Relaxed surfaces of V2SnC (P63/mmc)

Miller indices refer to the conventional cell with roughly a = 3.1 Å, c = 12.8 Å. A slab's termination, or an adsorbate's site, needn't be the most stable one. Unless it was free, the lattice is the bulk crystal's, which may come from another functional.

A (0001) slab (2 C, 2 Sn and 4 V atoms), relaxed in PBEsol with the first 3 atoms held:
8
Lattice="3.0799 0 0 -1.54 2.6673 0 0 0 25.1608" pbc="T T F"
C 0 0 10.485
V 0 1.778 11.47
Sn 1.54 0.889 13.69
Sn 0 1.778 7.111
V 1.54 0.889 9.511
V 0 1.778 15.907
C 0 0 16.922
V 1.54 0.889 17.842

A (10-10) slab (8 C, 8 Sn and 16 V atoms), relaxed in PBEsol:
32
Lattice="3.0799 0 0 0 12.8207 0 0 0 26.1183" pbc="T T F"
Sn 1.54 3.205 7.274
V 0 1.11 8.489
V 0 5.3 8.489
C 1.54 0.021 9.099
C 1.54 6.389 9.099
V 0 7.312 10.048
V 0 11.919 10.048
Sn 0 3.205 10.096
Sn 1.54 9.616 10.302
V 1.54 1.064 10.954
V 1.54 5.346 10.954
C 0 0.028 11.792
C 0 6.382 11.792
V 1.54 7.435 12.608
V 1.54 11.796 12.608
Sn 1.54 3.205 12.874
Sn 0 9.616 13.244
V 0 1.024 13.51
V 0 5.386 13.51
C 1.54 6.439 14.326
C 1.54 12.792 14.326
V 0 7.474 15.165
V 0 11.757 15.165
Sn 0 3.205 15.817
Sn 1.54 9.616 16.023
V 1.54 0.901 16.071
V 1.54 5.509 16.071
C 0 6.431 17.02
C 0 12.8 17.02
V 1.54 7.521 17.63
V 1.54 11.71 17.63
Sn 0 9.616 18.845

A (10-12) slab (10 C, 10 Sn and 20 V atoms), relaxed in PBEsol:
40
Lattice="3.0799 0 0 0 13.8863 0 0 0 26.8093" pbc="T T F"
Sn 0 1.283 7.602
V 0 3.943 7.694
V 1.54 12.863 8.404
C 1.54 4.819 8.497
C 0 11.617 8.549
Sn 0 8.087 8.594
V 1.54 10.41 9.097
V 0 5.376 9.702
V 1.54 3.17 9.812
Sn 1.54 0.572 10.483
V 0 12.02 10.627
C 0 3.806 10.995
C 1.54 10.745 11.049
Sn 1.54 7.182 11.194
V 0 9.473 11.438
V 0 2.21 12.222
V 1.54 4.438 12.174
V 1.54 11.073 13.013
Sn 0 13.42 13.041
C 1.54 2.844 13.405
C 0 9.788 13.405
Sn 0 6.155 13.768
V 1.54 8.502 13.796
V 1.54 1.251 14.635
V 0 3.479 14.588
V 0 10.102 15.371
Sn 1.54 12.393 15.615
C 0 1.883 15.815
C 1.54 8.83 15.76
V 0 7.555 16.182
Sn 1.54 5.117 16.326
V 1.54 2.519 16.997
V 0 0.313 17.108
V 1.54 9.165 17.713
Sn 0 11.488 18.215
C 1.54 0.87 18.313
C 0 7.958 18.26
V 1.54 6.712 18.406
V 0 1.745 19.115
Sn 0 4.406 19.207

A (10-11) slab (8 C, 8 Sn and 16 V atoms), relaxed in PBEsol with the first 13 atoms held:
32
Lattice="3.0799 0 0 1.54 13.0952 0 0 0 25.8591" pbc="T T F"
C 3.08 5.189 10.963
Sn 1.54 1.87 11.18
V 1.54 12.611 11.598
V 1.54 5.973 12.034
C 3.08 11.465 12.268
V 3.08 3.863 12.503
V 1.54 10.32 12.938
Sn 3.08 7.965 13.356
C 1.54 4.646 13.574
Sn 3.08 1.327 13.792
V 3.08 12.068 14.21
V 3.08 5.43 14.645
C 1.54 10.922 14.88
V 3.08 4.732 7.709
Sn 3.08 2.13 8.118
C 1.54 5.737 8.346
V 1.54 0.03 9.275
V 3.08 6.445 9.479
C 1.54 11.928 9.608
V 1.54 4.306 9.926
Sn 1.54 8.556 10.438
V 3.08 10.859 10.388
V 1.54 3.304 15.123
V 3.08 9.751 15.5
Sn 1.54 7.415 15.979
C 3.08 4.043 16.218
Sn 1.54 0.852 16.629
V 1.54 11.568 16.739
V 1.54 4.989 17.029
C 3.08 10.466 17.49
V 1.54 9.26 17.874
Sn 3.08 6.894 18.668

A (0001) slab (8 C, 8 Sn and 16 V atoms), relaxed in PBEsol:
32
Lattice="3.0799 0 0 0 10.6692 0 0 0 27.3807" pbc="T T F"
Sn 0 7.018 7.203
Sn 1.54 9.884 7.214
V 1.54 0.828 9.545
V 0 3.609 9.508
V 1.54 6.26 9.51
V 0 8.871 9.545
C 1.54 2.682 10.401
C 0 5.357 10.474
C 1.54 7.981 10.521
C 0 10.645 10.51
V 0 1.806 11.425
V 1.54 4.451 11.448
V 0 7.095 11.517
V 1.54 9.758 11.519
Sn 1.54 0.89 13.669
Sn 0 3.551 13.663
Sn 1.54 6.224 13.711
Sn 0 8.886 13.718
V 0 1.761 15.864
V 1.54 4.424 15.862
V 1.54 9.786 15.932
V 0 7.141 15.956
C 0 0.023 16.907
C 1.54 2.646 16.86
C 0 5.311 16.87
C 1.54 8.017 16.98
V 0 3.537 17.836
V 1.54 6.163 17.836
V 1.54 0.926 17.871
V 0 8.944 17.873
Sn 0 1.684 20.178
Sn 1.54 4.55 20.167
